Relaxed structures from a DFT study of an N dangling bond (backed by two Si) near the interface of Si3N4 on the polar faces of Al0.25Ga0.75N

They can include metastable forms and reference structures, such as a clean host or a free molecule. Learned potentials proposed many of the starting structures, and made any amorphous part.

A periodic cell (Al40Ga110H41N292Si100, charge -1), relaxed in HSE06:
583
Lattice="11.0371 11.4701 0 -11.9201 11.4701 0 -0.3003 -0.2072 23.7841" pbc="T T T"
H -4.185 10.316 0.014
H 7.292 10.316 0.021
N 0.039 6.633 0.531
N -1.72 12.675 0.472
N 9.757 12.674 0.474
N -0.401 18.105 0.534
N -2.305 4.411 0.676
N -2.745 15.883 0.677
N 0.751 3.525 0.834
N 2.124 8.902 0.844
N -0.915 9.684 0.823
N -7.173 11.077 0.765
N 4.305 11.079 0.769
N -4.928 13.453 0.798
N 6.551 13.452 0.801
N -8.088 14.188 0.83
N 3.392 14.188 0.831
N 0.311 14.996 0.834
N -5.829 16.5 0.766
N 5.649 16.499 0.763
N 1.681 20.372 0.843
N -1.358 21.153 0.827
N -3.173 7.374 0.915
N -6.235 8.042 0.911
N 5.244 8.044 0.914
N -3.614 18.845 0.92
N 3.1 5.808 0.961
N -4.007 10.422 1.001
N 7.471 10.422 1.008
N -10.284 11.887 0.956
N 1.196 11.889 0.955
N 2.658 17.278 0.962
Ga -3.175 13.971 1.24
Ga 8.303 13.97 1.242
Ga -1.338 7.86 1.33
Al -2.227 10.972 1.313
Al 9.251 10.971 1.319
Ga -1.779 19.329 1.333
Al 0.406 1.68 1.355
Ga -0.527 4.874 1.391
Ga -3.645 5.575 1.44
Ga 1.787 7.052 1.372
Al 0.839 10.192 1.421
Ga -5.382 11.746 1.417
Ga 6.096 11.746 1.423
Ga -8.557 12.365 1.43
Ga 2.922 12.367 1.434
Al -0.035 13.152 1.353
Ga -6.232 14.663 1.395
Ga 5.246 14.663 1.396
Ga -0.967 16.345 1.393
Ga -4.085 17.046 1.442
Ga 1.346 18.522 1.374
Al 0.397 21.661 1.423
Ga 2.579 4.096 1.456
Al 4.764 6.27 1.453
Ga -4.491 8.633 1.54
Ga 6.988 8.632 1.545
Ga -7.578 9.331 1.49
Ga 3.901 9.332 1.494
Ga 2.138 15.566 1.458
Al 4.322 17.74 1.453
N -2.252 10.937 3.229
N 9.227 10.937 3.236
N -3.128 13.986 3.248
N 0.357 1.756 3.271
N -0.516 4.846 3.304
N -1.377 7.84 3.288
N 0.861 10.076 3.327
N -0.084 13.227 3.269
N 8.35 13.985 3.251
N -0.957 16.317 3.306
N -1.819 19.31 3.293
N 0.419 21.545 3.329
N 2.574 4.054 3.402
N -3.654 5.546 3.362
N 4.826 6.329 3.373
N 1.732 7.112 3.368
N -4.532 8.612 3.446
N -7.583 9.32 3.415
N 3.897 9.321 3.419
N -5.395 11.675 3.364
N 6.084 11.675 3.371
N -8.427 12.425 3.377
N 3.051 12.425 3.381
N -6.26 14.792 3.353
N 5.219 14.791 3.355
N 2.132 15.524 3.404
N -4.095 17.017 3.365
N 4.383 17.798 3.372
N 1.29 18.582 3.37
N 6.948 8.613 3.452
Ga -2.277 4.286 3.949
Al 3.041 5.829 3.919
Ga -0.933 9.647 3.928
Ga -10.233 11.916 3.915
Ga 1.243 11.917 3.916
Ga -1.823 12.712 3.938
Ga 9.656 12.712 3.941
Ga -4.923 13.483 3.924
Ga 6.555 13.483 3.927
Al 2.598 17.298 3.921
Ga -1.374 21.116 3.932
Ga 0.802 3.521 3.963
Ga -0.034 6.607 3.99
Ga -3.149 7.341 3.974
Al -6.265 8.078 4.011
Al 5.215 8.078 4.015
Al 2.138 8.853 3.996
Ga -4.026 10.434 3.964
Ga 7.452 10.434 3.971
Ga -7.135 11.142 4.03
Ga 4.343 11.143 4.035
Ga -8.018 14.224 3.986
Ga 3.46 14.225 3.989
Ga 0.36 14.99 3.966
Ga -2.718 15.755 3.95
Al -5.832 16.525 3.973
Al 5.646 16.525 3.973
Ga -0.476 18.076 3.994
Ga -3.59 18.81 3.98
Al 1.697 20.322 3.997
N 2.999 5.84 5.845
N 2.554 17.308 5.847
N -1.383 1.224 5.892
N 0.774 3.541 5.916
N -2.228 4.296 5.897
N -0.032 6.554 5.938
N -3.144 7.354 5.906
N -6.291 8.124 5.888
N 5.192 8.126 5.893
N -9.316 8.847 5.897
N 2.164 8.849 5.896
N -0.944 9.646 5.875
N -4.058 10.45 5.912
N 7.421 10.452 5.921
N -10.227 11.927 5.888
N 1.25 11.929 5.888
N -1.824 12.693 5.886
N -4.934 13.426 5.893
N 6.545 13.425 5.899
N -8.027 14.216 5.926
N 3.451 14.217 5.93
N 0.33 15.009 5.919
N -2.67 15.766 5.898
N -5.814 16.511 5.856
N 5.664 16.509 5.857
N -0.475 18.024 5.942
N -3.586 18.826 5.914
N -1.387 21.116 5.882
N -7.114 11.124 5.976
N 4.367 11.127 5.985
Ga -2.718 2.495 6.513
Ga 2.569 4.048 6.521
Al -0.497 4.798 6.522
Ga -3.607 5.554 6.497
Ga 4.774 6.316 6.516
Al 1.721 7.09 6.49
Ga -1.367 7.87 6.531
Ga -4.505 8.639 6.498
Ga 6.975 8.64 6.507
Al -7.585 9.361 6.524
Al 3.893 9.361 6.524
Ga -10.648 10.142 6.547
Ga 0.829 10.143 6.547
Ga -2.27 10.913 6.541
Ga 9.21 10.913 6.544
Al -5.376 11.679 6.523
Al 6.104 11.68 6.532
Ga -3.158 13.962 6.513
Ga -6.253 14.726 6.531
Ga 5.224 14.725 6.534
Ga 2.123 15.517 6.525
Al -0.94 16.266 6.526
Ga -4.047 17.022 6.5
Ga 4.329 17.786 6.514
Al 1.278 18.558 6.494
Ga -1.808 19.338 6.538
Ga 0.385 1.734 6.555
Ga -8.466 12.429 6.564
Ga 3.007 12.431 6.566
Ga -0.063 13.202 6.562
N -0.489 4.783 8.416
N -3.655 5.545 8.43
N 1.726 7.089 8.378
N -4.539 8.613 8.434
N 6.945 8.621 8.45
N -7.559 9.324 8.412
N 3.921 9.324 8.413
N -5.392 11.681 8.417
N 6.093 11.682 8.435
N -3.164 13.962 8.448
N -0.933 16.254 8.418
N -4.094 17.016 8.433
N 1.279 18.557 8.383
N 0.415 1.695 8.523
N -2.724 2.496 8.453
N 2.609 4.003 8.479
N -6.658 6.306 8.471
N 4.826 6.311 8.474
N -1.375 7.901 8.467
N -10.635 10.183 8.516
N 0.844 10.185 8.514
N -2.271 10.905 8.482
N 9.21 10.909 8.493
N -8.497 12.463 8.524
N 2.977 12.465 8.526
N -0.033 13.163 8.529
N 5.185 14.748 8.491
N -6.294 14.753 8.483
N 2.162 15.47 8.484
N -1.816 19.373 8.479
Ga -2.282 4.306 9.03
Ga -0.04 6.597 9.024
Ga -3.168 7.355 9.013
Al -6.258 8.081 9.027
Al 5.222 8.085 9.03
Ga -2.725 15.766 9.037
Ga -0.485 18.06 9.036
Ga -3.609 18.82 9.023
Ga -1.392 1.23 9.108
Ga 0.842 3.51 9.13
Al -5.375 5.027 9.053
Ga 3.021 5.81 9.091
Ga -9.326 8.85 9.11
Ga 2.15 8.853 9.11
Ga -4.06 10.401 9.074
Ga 7.425 10.404 9.086
Ga -7.163 11.127 9.075
Ga 4.306 11.129 9.066
Ga -1.844 12.688 9.131
Ga -4.944 13.46 9.081
Ga 6.537 13.465 9.093
Al -8.024 14.222 9.102
Al 3.45 14.222 9.105
Ga 0.392 14.977 9.139
Al -5.814 16.497 9.056
Ga 2.575 17.277 9.094
Ga -0.926 9.688 9.193
Al -10.204 11.916 9.164
Al 1.267 11.917 9.169
Ga -1.362 21.157 9.191
N -5.354 4.993 10.946
N -0.014 6.627 10.945
N -3.138 7.371 10.917
N -6.276 8.069 10.91
N 5.211 8.082 10.917
N -5.792 16.465 10.949
N -3.58 18.842 10.93
N -1.412 1.289 11.05
N -2.284 4.306 10.951
N 2.966 5.836 11.036
N -4.074 10.394 11.004
N 7.429 10.408 11.047
N -7.211 11.037 11.019
N 4.263 11.042 11.005
N -4.9 13.443 11.031
N -8.024 14.227 10.999
N 3.455 14.228 11.004
N -2.731 15.766 10.953
N 2.516 17.301 11.039
N -0.467 18.095 10.962
N 0.82 3.488 11.126
N -9.307 8.796 11.076
N 2.178 8.799 11.076
N -10.241 11.912 11.079
N 1.237 11.913 11.089
N -1.868 12.733 11.064
N 6.594 13.446 11.063
N 0.366 14.959 11.132
N -0.918 9.731 11.186
N -1.366 21.218 11.207
Ga -0.51 4.857 11.525
Ga -0.971 16.317 11.549
Al 0.354 1.7 11.643
Al -2.693 2.573 11.577
Ga -3.62 5.618 11.585
Ga -6.701 6.264 11.56
Ga 4.784 6.267 11.56
Ga -1.381 7.891 11.595
Ga -4.499 8.597 11.56
Ga 6.983 8.591 11.566
Al -7.554 9.253 11.596
Al 3.923 9.26 11.602
Ga -5.441 11.633 11.602
Ga 6.02 11.633 11.594
Al -3.156 14.011 11.596
Ga -6.254 14.685 11.62
Ga 5.222 14.693 11.63
Ga -4.055 17.074 11.598
Ga -1.826 19.363 11.607
Al 1.669 7.065 11.675
Ga -8.451 12.424 11.711
Ga 3.021 12.428 11.706
Al -0.113 13.163 11.655
Al 1.222 18.532 11.68
Ga 2.606 4.051 11.782
Ga -2.378 10.968 11.819
Ga 9.13 11.021 11.754
Ga 2.15 15.517 11.785
Ga -10.538 10.112 11.863
Ga 0.927 10.105 11.86
H 0.24 1.501 13.223
H -0.179 13.008 13.234
H -8.282 12.56 13.281
H 3.264 12.584 13.287
N -2.528 2.936 13.383
N -4.515 8.221 13.426
N 5.654 11.494 13.428
N -5.712 11.609 13.446
N -3.1 14.462 13.353
N -0.673 5.187 13.453
N -3.396 5.753 13.496
N -6.489 6.093 13.459
N 5.012 6.113 13.457
N 1.392 7.153 13.548
N -1.489 7.79 13.484
N 6.976 8.302 13.457
N -7.422 8.687 13.547
N -1.141 16.678 13.492
N -3.841 17.276 13.514
N -1.927 19.303 13.501
N 4.056 8.691 13.555
N 0.947 18.627 13.553
N 2.948 4.29 13.659
N -2.889 11.066 13.669
N -6.35 14.631 13.734
N 5.125 14.603 13.734
N 2.499 15.739 13.66
N -9.907 9.832 13.813
N 1.572 9.83 13.82
N 8.581 11.471 13.809
H -0.01 4.522 13.875
Si -2.319 4.556 13.927
H 4.257 9.626 13.942
H -5.372 14.91 13.878
H 6.094 14.863 13.947
H -0.474 16.012 13.916
Si -3.088 7.407 13.998
Si -5.992 7.602 14.035
Si 5.491 7.623 14.042
H -7.21 9.612 13.951
Si -2.785 16.058 13.95
Si -3.525 18.907 14.017
Si -0.217 6.834 14.111
Si -0.663 18.322 14.123
Si -7.37 16.133 14.218
Si 4.098 16.114 14.216
H 0.459 2.646 14.312
Si 2.381 8.347 14.315
H -2.137 10.765 14.296
H -0.008 14.132 14.32
Si 1.943 19.819 14.312
H 9.321 10.979 14.36
Si 6.956 11.192 14.489
Si -4.356 11.287 14.467
Si 5.169 12.822 14.459
Si -6.235 12.867 14.489
Si 8.405 13.192 14.569
N 0.561 3.386 15.015
Si -3.212 13.852 14.961
N 0.107 14.88 15.017
Si 2.176 3.916 15.126
Si -10.573 10.61 15.11
Si 0.906 10.605 15.121
Si 1.726 15.383 15.13
N -4.612 12.934 15.243
N 6.825 12.86 15.151
N -10.378 12.28 15.383
N 1.077 12.28 15.387
N -1.239 22.132 15.53
N -2.27 4.313 15.596
N -0.783 10.623 15.562
N -2.833 15.509 15.566
N -5.78 7.691 15.743
N -3.012 7.871 15.703
N -8.549 14.234 15.712
N 2.924 14.222 15.713
N -3.455 19.354 15.718
N -1.371 1.839 15.768
N 5.693 7.662 15.754
N -4.852 10.247 15.761
N 6.585 10.19 15.794
N -7.234 11.982 15.764
N 4.217 11.953 15.775
N -0.39 6.794 15.865
N -1.808 13.303 15.857
N 4.26 16.311 15.947
N -0.838 18.262 15.869
Si -0.857 3.46 16.027
N 2.815 8.048 16.007
N -8.662 8.06 16.004
N -7.227 16.325 15.953
Si -0.084 0.815 16.136
Si -0.558 12.254 16.141
Si -8.877 12.667 16.138
Si 2.572 12.661 16.147
Si -1.291 14.937 16.059
H -2.432 5.109 16.196
N 1.938 5.263 16.253
Si -4.433 8.65 16.255
Si 7.034 8.602 16.295
N 1.505 16.741 16.255
Si -1.676 7.598 16.741
Si 4.379 7.935 16.745
Si -7.092 7.954 16.739
N -10.194 10.025 16.747
Si -6.177 10.895 16.747
N 1.316 10.036 16.762
Si 5.268 10.877 16.78
Si -7.392 14.836 16.85
Si 4.087 14.824 16.844
Si -2.127 19.042 16.753
H -5.517 13.542 16.944
H 5.968 13.536 16.927
Si 0.484 5.759 17.005
Si 0.049 17.242 17.01
Si 3.429 5.412 17.058
Si 3 16.881 17.052
Si -0.807 21.672 17.148
Si -0.333 10.193 17.172
Si -8.955 9.181 17.439
N -7.224 9.606 17.357
N 4.253 9.579 17.384
N -0.413 4.221 17.468
Si 2.526 9.163 17.456
N -0.847 15.732 17.47
N 5.244 13.841 17.582
N -6.242 13.854 17.597
H -4.668 6.06 17.687
H -5.111 17.531 17.692
N -1.161 8.912 17.801
N -9.317 12.839 17.786
N 2.148 12.841 17.794
N -1.624 20.391 17.788
N -0.14 0.32 17.86
N -2.077 6.442 17.937
N -0.559 11.773 17.883
N 3.622 18.19 17.944
N 4.048 6.716 17.957
N -4.395 8.798 17.986
N 7.08 8.78 18.01
N -5.069 11.618 18.038
N 6.402 11.603 18.037
N -2.512 17.921 17.967
N 3.487 4.026 18.067
N 3.055 15.494 18.064
H -9.881 12.103 18.181
H 1.556 12.121 18.18
N 0.606 6.75 18.442
N 0.165 18.239 18.446
H -3.153 13.625 18.527
H 8.304 13.621 18.528
Si -3.548 6.005 18.641
Si -3.984 17.463 18.634
Si -4.106 10.382 18.723
Si 7.366 10.371 18.733
Si -9.248 14.213 18.797
Si 2.233 14.217 18.797
Si -1.417 3.901 18.905
Si -1.859 15.387 18.9
N -1.826 2.219 18.979
Si -6.012 12.764 19.013
Si 5.462 12.762 19.011
N -2.248 13.697 18.981
N -3.124 4.442 19.197
Si -0.913 6.527 19.223
N -9.353 8.862 19.18
N 2.112 8.851 19.192
N -3.566 15.905 19.203
Si -1.349 18.006 19.237
Si -1.111 0.693 19.273
Si -1.544 12.164 19.274
N -2.499 10.685 19.358
N 8.976 10.684 19.354
Si -4.974 8.146 19.545
Si -1.369 9.308 19.492
Si -1.81 20.778 19.483
Si 6.505 8.13 19.569
Si 4.272 6.289 19.674
Si 3.836 17.767 19.664
N 1.295 3.039 19.823
Si 1.602 7.272 19.79
N -6.939 11.422 19.813
N 4.54 11.416 19.814
N 0.863 14.515 19.83
Si 1.168 18.753 19.784
N -0.55 4.991 19.932
N -0.986 16.467 19.938
N -8.116 13.784 19.992
N 3.375 13.776 19.98
N -6.499 16.389 20.034
N 4.983 16.39 20.03
N 2.562 5.87 20.132
N -3.982 6.879 20.087
N -6.579 7.944 20.109
N 4.898 7.934 20.124
N 2.128 17.349 20.125
N -4.418 18.335 20.096
N -1.582 7.783 20.173
N -4.836 9.769 20.162
N 6.641 9.761 20.173
N -5.526 13.968 20.233
N 5.956 13.968 20.225
N -2.018 19.265 20.187
Si -4.375 4.069 20.291
Si -4.816 15.538 20.296
Si -9.753 10.075 20.416
Si 1.72 10.071 20.427
N -9.778 11.802 20.358
N 1.699 11.798 20.365
N -0.46 21.372 20.427
Si 1.122 4.667 20.466
N -0.024 9.894 20.451
Si 0.685 16.144 20.467
Si -6.69 9.755 20.644
Si -7.027 14.851 20.616
Si 4.454 14.85 20.611
Si 4.786 9.748 20.652
Si -8.147 12.218 20.654
Si 3.331 12.214 20.653
Si 1.129 1.609 20.904
Si 0.69 13.08 20.907
H -0.818 22.18 20.948
N -0.488 0.943 20.998
H -0.38 10.71 20.962
N -0.926 12.413 21.003
Si -2.792 7.382 21.313
Si -3.232 18.851 21.318
N 0.695 7.368 21.404
H 0.151 8.229 21.353
N 0.26 18.845 21.403
H -0.289 19.701 21.35
N -8.334 9.898 21.515
N 3.143 9.896 21.521
Si -4.215 10.099 21.76
Si 7.261 10.094 21.77
N -4.133 4.333 22.032
N 7.935 11.749 22.022
N -3.542 11.752 22.02
N -4.572 15.802 22.037
N 0.769 4.833 22.181
N -1.939 6.035 22.212
N -3.283 8.747 22.174
N 8.189 8.742 22.184
N -5.944 10.159 22.249
N 0.336 16.308 22.184
N -2.375 17.507 22.215
N 5.532 10.157 22.256
H -4.347 12.3 22.34
H 7.13 12.297 22.34
N -7.852 12.418 22.333
N 3.628 12.419 22.332
N -7.412 15.123 22.273
N 4.066 15.122 22.268
Si -1.666 1.258 22.374
N 1.667 2.304 22.394
N -1.372 3.038 22.383
H -6.016 6.147 22.396
H 5.467 6.148 22.401
Si -2.104 12.731 22.374
N 1.229 13.776 22.396
N -1.809 14.512 22.384
Si -0.172 6.243 22.489
Si -0.609 17.717 22.49
Si -2.523 4.41 22.686
Si -2.961 15.882 22.688
Si -7.425 10.834 22.798
Si 4.052 10.835 22.803
Si -6.155 16.226 22.794
Si 5.321 16.226 22.791
Si 0.367 3.353 22.894
Si -8.499 13.89 22.893
Si 2.98 13.889 22.894
Si -0.071 14.828 22.894
H 1.892 8.683 23.608
H -1.261 9.458 23.585
H 1.446 20.151 23.607
H -1.707 20.927 23.589
H -3.526 7.33 23.69
H -6.506 7.885 23.676
H 4.975 7.888 23.679
H -3.967 18.804 23.694
